Relaxed surfaces of Li2PtAl (F-43m)

Miller indices refer to the conventional cell with roughly a = 6.0 Å. A slab's termination, or an adsorbate's site, needn't be the most stable one. Unless it was free, the lattice is the bulk crystal's, which may come from another functional.

A (110) slab with Li10 beyond the crystal's formula (Al8Li26Pt8), relaxed in r2SCAN:
42
Lattice="6.0119 0 0 0 8.5021 0 0 0 29.0986" pbc="T T F"
Li 0.101 7.181 8.924
Li 3.316 1.262 9.179
Li 1.834 4.231 9.216
Li 4.775 4.249 9.263
Li 3.126 6.835 9.354
Li 0.196 0.09 11.233
Li 1.765 2.135 11.33
Pt 3.275 4.278 11.342
Li 1.696 6.366 11.429
Pt 3.315 8.48 11.369
Al 4.589 2.163 11.461
Li 0.213 4.245 11.49
Al 4.682 6.368 11.473
Pt 0.204 2.136 13.438
Al 1.711 8.497 13.386
Li 4.737 0.007 13.459
Li 4.667 4.246 13.513
Al 1.759 4.253 13.48
Pt 0.202 6.364 13.515
Li 3.173 2.101 13.596
Li 3.219 6.392 13.592
Li 0.167 4.276 15.503
Li 0.213 8.487 15.506
Pt 3.208 0.013 15.584
Li 1.661 2.13 15.585
Al 4.765 2.124 15.618
Li 1.731 6.37 15.639
Pt 3.21 4.241 15.661
Al 4.717 6.382 15.713
Al 1.676 0.009 17.625
Li 3.219 2.131 17.609
Al 1.584 4.213 17.638
Li 4.702 0.011 17.67
Pt 0.309 6.399 17.729
Pt 0.269 2.098 17.757
Li 4.771 4.241 17.769
Li 3.202 6.286 17.866
Li 0.12 8.043 19.745
Li 1.769 2.128 19.836
Li 4.84 2.146 19.882
Li 0.31 5.114 19.92
Li 3.107 7.698 20.174

A (110) slab with Li12Pt2 beyond the crystal's formula (Al8Li28Pt10), relaxed in r2SCAN:
46
Lattice="7.363 0 0 2.4543 6.9419 0 0 0 26.9731" pbc="T T F"
Li 6.735 2.61 7.088
Li 4.705 5.48 7.088
Li 9.259 6.547 7.368
Li 3.866 2.733 8.792
Li 3.735 0.092 9.117
Li 1.331 3.491 9.117
Al 1.154 0.816 9.213
Pt 6.186 1.589 9.32
Li 6.099 4.313 9.312
Pt 3.56 5.303 9.32
Li 8.537 6.036 9.576
Pt 2.476 1.751 11.22
Li 7.372 2.608 11.348
Li 4.868 3.442 11.258
Li 4.916 6.081 11.348
Al 4.889 0.856 11.38
Al 2.436 4.324 11.38
Li 0.049 0.035 11.46
Pt 7.347 5.195 11.532
Al 1.315 0.93 13.487
Pt 6.136 1.711 13.487
Li 3.635 2.57 13.487
Li 8.523 3.506 13.487
Al 6.017 4.255 13.487
Pt 3.658 5.214 13.487
Li 8.629 6.102 13.487
Li 6.146 6.867 13.487
Pt 7.347 5.195 15.441
Li 0.049 0.035 15.513
Al 4.889 0.856 15.593
Li 7.372 2.608 15.625
Al 2.436 4.324 15.593
Li 4.916 6.081 15.625
Li 4.868 3.442 15.716
Pt 2.476 1.751 15.753
Li 8.537 6.036 17.397
Pt 6.186 1.589 17.653
Li 6.099 4.313 17.661
Pt 3.56 5.303 17.653
Al 1.154 0.816 17.76
Li 3.735 0.092 17.856
Li 1.331 3.491 17.856
Li 3.866 2.733 18.181
Li 9.259 6.547 19.605
Li 6.735 2.61 19.885
Li 4.705 5.48 19.885

A (110) slab with Li4 beyond the crystal's formula (Al6Li16Pt6), relaxed in r2SCAN:
28
Lattice="4.251 0 0 0 6.0119 0 0 0 29.0986" pbc="T T F"
Li 2.126 1.611 7.077
Li 0 5.435 7.245
Pt 2.126 0.073 9.164
Li 2.126 3.161 9.171
Al 0 1.438 9.262
Li 0 4.561 9.459
Li 2.126 1.528 11.283
Al 2.126 4.554 11.336
Pt 0 3.001 11.368
Li 0 0.056 11.461
Li 2.126 3.025 13.441
Pt 2.126 0.045 13.469
Al 0 1.544 13.535
Li 0 4.531 13.489
Li 2.126 1.525 15.61
Pt 0 3.051 15.629
Al 2.126 4.55 15.564
Li 0 0.019 15.657
Li 2.126 3.062 17.638
Pt 2.126 6.007 17.731
Al 0 1.548 17.763
Li 0 4.534 17.816
Li 2.126 1.555 19.639
Al 2.126 4.444 19.837
Li 0 0.155 19.928
Pt 0 3.079 19.934
Li 2.126 2.429 21.854
Li 0 4.617 22.022

A (110) slab with Li6 beyond the crystal's formula (Al10Li26Pt10), relaxed in r2SCAN:
46
Lattice="7.363 0 0 2.4543 6.9419 0 0 0 26.9731" pbc="T T F"
Li 4.867 6.044 7.121
Li 6.935 0.431 7.199
Li 5.172 2.924 7.199
Li 8.577 3.461 8.702
Li 3.798 0.083 9.19
Pt 3.753 5.257 9.245
Pt 6.213 1.79 9.285
Li 3.701 2.655 9.307
Li 8.645 6.075 9.307
Al 1.185 0.804 9.367
Al 6.062 4.32 9.367
Al 2.403 4.303 11.225
Pt 2.47 1.719 11.349
Li 7.406 2.634 11.342
Pt 7.353 5.227 11.349
Al 4.942 0.891 11.356
Li 4.899 6.068 11.381
Li 4.856 3.478 11.471
Li 2.443 6.89 11.471
Li 3.698 0.012 13.487
Al 1.259 0.887 13.487
Pt 6.153 1.747 13.487
Li 3.664 2.577 13.487
Li 1.286 3.513 13.487
Al 6.164 4.362 13.487
Pt 3.646 5.181 13.487
Li 8.56 6.067 13.487
Li 4.856 3.478 15.503
Li 2.443 6.89 15.503
Al 4.942 0.891 15.617
Pt 2.47 1.719 15.624
Li 7.406 2.634 15.631
Pt 7.353 5.227 15.624
Li 4.899 6.068 15.592
Al 2.403 4.303 15.748
Al 1.185 0.804 17.606
Al 6.062 4.32 17.606
Pt 6.213 1.79 17.688
Li 3.701 2.655 17.666
Pt 3.753 5.257 17.728
Li 8.645 6.075 17.666
Li 3.798 0.083 17.783
Li 8.577 3.461 18.271
Li 6.935 0.431 19.774
Li 5.172 2.924 19.774
Li 4.867 6.044 19.852

A (110) slab with Li2 beyond the crystal's formula (Al6Li14Pt6), relaxed in r2SCAN:
26
Lattice="4.251 0 0 0 6.0119 0 0 0 29.0986" pbc="T T F"
Li 2.126 0.76 7.133
Li 0 4.681 8.974
Li 2.126 3.09 9.204
Al 0 1.451 9.255
Pt 2.126 0.158 9.482
Pt 0 3.063 11.257
Al 2.126 4.513 11.4
Li 0 5.993 11.366
Li 2.126 1.614 11.474
Al 0 1.584 13.437
Li 0 4.533 13.449
Pt 2.126 0.051 13.51
Li 2.126 3.079 13.587
Li 0 0.073 15.512
Li 2.126 1.527 15.649
Pt 0 3.057 15.588
Al 2.126 4.589 15.661
Li 0 4.62 17.624
Al 0 1.507 17.698
Li 2.126 2.987 17.733
Pt 2.126 0.057 17.842
Pt 0 3.164 19.616
Al 2.126 4.457 19.843
Li 0 0.084 19.894
Li 2.126 1.675 20.125
Li 0 3.766 21.965

A (110) slab with Li6Pt2 beyond the crystal's formula (Al5Li16Pt7), relaxed in r2SCAN:
28
Lattice="4.251 0 0 0 6.0119 0 0 0 26.9731" pbc="T T F"
Li 2.126 1.592 6.902
Li 2.126 4.325 6.873
Li 0 5.91 7.258
Pt 0 2.915 7.371
Li 2.126 3.08 9.115
Pt 2.126 0.069 9.201
Al 0 1.492 9.337
Li 0 4.53 9.309
Li 2.126 1.531 11.343
Al 2.126 4.532 11.316
Pt 0 3.031 11.392
Li 0 6.005 11.427
Pt 2.126 0.024 13.487
Al 0 1.533 13.487
Li 2.126 3.06 13.487
Li 0 4.533 13.487
Li 0 6.005 15.547
Li 2.126 1.531 15.631
Pt 0 3.031 15.581
Al 2.126 4.532 15.657
Al 0 1.492 17.636
Li 0 4.53 17.664
Pt 2.126 0.069 17.772
Li 2.126 3.08 17.859
Pt 0 2.915 19.603
Li 0 5.91 19.715
Li 2.126 1.592 20.071
Li 2.126 4.325 20.1
